Relaxed structures: P21/m NbSe3(10-1) on Pm-3m HoHg(110)

1 cell of NbSe3(10-1) on 3 of HoHg(110), with [010] along [001]; the film is strained by +4.7% and −1.2% in the plane and −1.1% along its normal. The learned potential PET-MAD placed the film on the substrate, for up to three pairs of terminations. DFT then relaxed up to 6 Å on each side of the interface, with the rest of the substrate held and the rest of the film rigid, and the same atoms of each slab alone.

The interface (15 Hg, 15 Ho, 12 Nb and 36 Se atoms), relaxed in r2SCAN+rVV10:
78
Lattice="3.66 0 0 0 15.5281 0 0 0 43.2" pbc="T T F"
Hg 1.825 2.58 6.792
Ho 3.658 5.166 6.808
Hg 1.825 7.756 6.792
Ho 3.658 10.342 6.808
Hg 1.825 12.932 6.792
Ho 3.658 15.518 6.808
Ho 0.003 2.581 9.445
Hg 1.828 5.172 9.418
Ho 0.003 7.757 9.445
Hg 1.828 10.348 9.418
Ho 0.003 12.933 9.445
Hg 1.828 15.524 9.418
Ho 0 0 12.077
Hg 1.83 2.588 12.077
Ho 0 5.176 12.077
Hg 1.83 7.764 12.077
Ho 0 10.352 12.077
Hg 1.83 12.94 12.077
Ho 0.004 2.659 14.534
Hg 1.832 10.198 14.62
Hg 1.832 15.479 14.625
Ho 0.003 7.543 14.714
Ho 0.003 12.993 14.708
Hg 1.833 5.094 15.268
Hg 1.836 1.974 16.706
Hg 1.833 12.099 16.853
Hg 1.833 7.625 17.057
Ho 0.009 4.255 18.13
Ho 0.006 10.04 18.308
Ho 1.839 14.479 18.556
Se 0.009 1.168 18.699
Se 1.839 5.978 19.431
Se 1.838 11.746 19.918
Se 1.839 3.264 20.18
Se 1.837 8.8 20.19
Se 0.009 14.459 20.685
Nb 1.839 0.781 21.112
Nb 0.009 4.876 21.356
Nb 0.008 10.19 21.574
Se 0.009 2.161 22.486
Se 0.009 7.452 22.486
Se 0.008 12.449 22.87
Se 1.839 4.911 23.239
Se 1.838 9.93 23.525
Se 1.838 15.182 23.577
Nb 1.84 7.325 24.471
Nb 1.838 12.471 24.769
Nb 0.008 0.974 24.986
Se 1.838 2.88 25.38
Se 0.011 5.971 25.862
Se 0.011 13.996 26.046
Se 0.007 8.396 26.135
Se 0.007 11.132 26.157
Se 1.84 1.109 26.945
Se 0.007 3.986 28.54
Se 1.841 9.474 29.316
Se 1.839 12.224 29.344
Se 1.838 6.616 29.426
Se 1.839 14.642 29.612
Se 0.01 2.208 30.098
Nb 1.838 4.119 30.5
Nb 0.009 8.143 30.705
Nb 0.008 13.294 31.009
Se 0.009 5.47 31.869
Se 0.01 10.727 31.906
Se 0.008 0.21 32.204
Se 1.837 8.19 32.643
Se 1.837 13.206 32.935
Se 1.84 2.954 32.983
Nb 1.84 10.636 33.853
Nb 1.838 0.256 34.142
Nb 0.008 4.298 34.356
Se 1.838 6.215 34.789
Se 0.009 9.27 35.227
Se 0.011 1.777 35.391
Se 0.01 11.739 35.482
Se 0.004 14.439 35.512
Se 1.84 4.397 36.309

The strained slab of P21/m NbSe3(10-1) alone (12 Nb and 36 Se atoms), relaxed in r2SCAN+rVV10:
48
Lattice="3.66 0 0 0 15.5281 0 0 0 30.24" pbc="T T F"
Se 0.015 0.553 6.51
Se 1.846 6.035 7.318
Se 1.846 8.73 7.331
Se 1.845 3.162 7.432
Se 1.845 11.22 7.605
Se 0.015 14.251 8.033
Nb 1.845 0.64 8.468
Nb 0.015 4.692 8.702
Nb 0.016 9.842 8.96
Se 0.015 1.99 9.872
Se 0.016 7.28 9.894
Se 0.015 12.285 10.188
Se 1.846 4.743 10.65
Se 1.845 9.747 10.935
Se 1.845 15.005 10.968
Nb 1.847 7.185 11.85
Nb 1.845 12.332 12.148
Nb 0.014 0.834 12.365
Se 1.845 2.74 12.759
Se 0.018 5.831 13.241
Se 0.018 13.856 13.425
Se 0.014 8.256 13.514
Se 0.014 10.992 13.536
Se 1.847 0.97 14.324
Se 0.014 3.846 15.919
Se 1.848 9.334 16.694
Se 1.846 12.084 16.723
Se 1.845 6.477 16.805
Se 1.846 14.503 16.991
Se 0.017 2.068 17.476
Nb 1.845 3.979 17.878
Nb 0.015 8.004 18.083
Nb 0.015 13.154 18.387
Se 0.016 5.331 19.248
Se 0.017 10.587 19.284
Se 0.015 0.07 19.583
Se 1.844 8.05 20.021
Se 1.844 13.066 20.314
Se 1.847 2.814 20.362
Nb 1.847 10.496 21.232
Nb 1.845 0.116 21.52
Nb 0.015 4.159 21.735
Se 1.845 6.076 22.168
Se 0.015 9.131 22.606
Se 0.017 1.638 22.77
Se 0.016 11.599 22.861
Se 0.011 14.299 22.89
Se 1.846 4.257 23.687
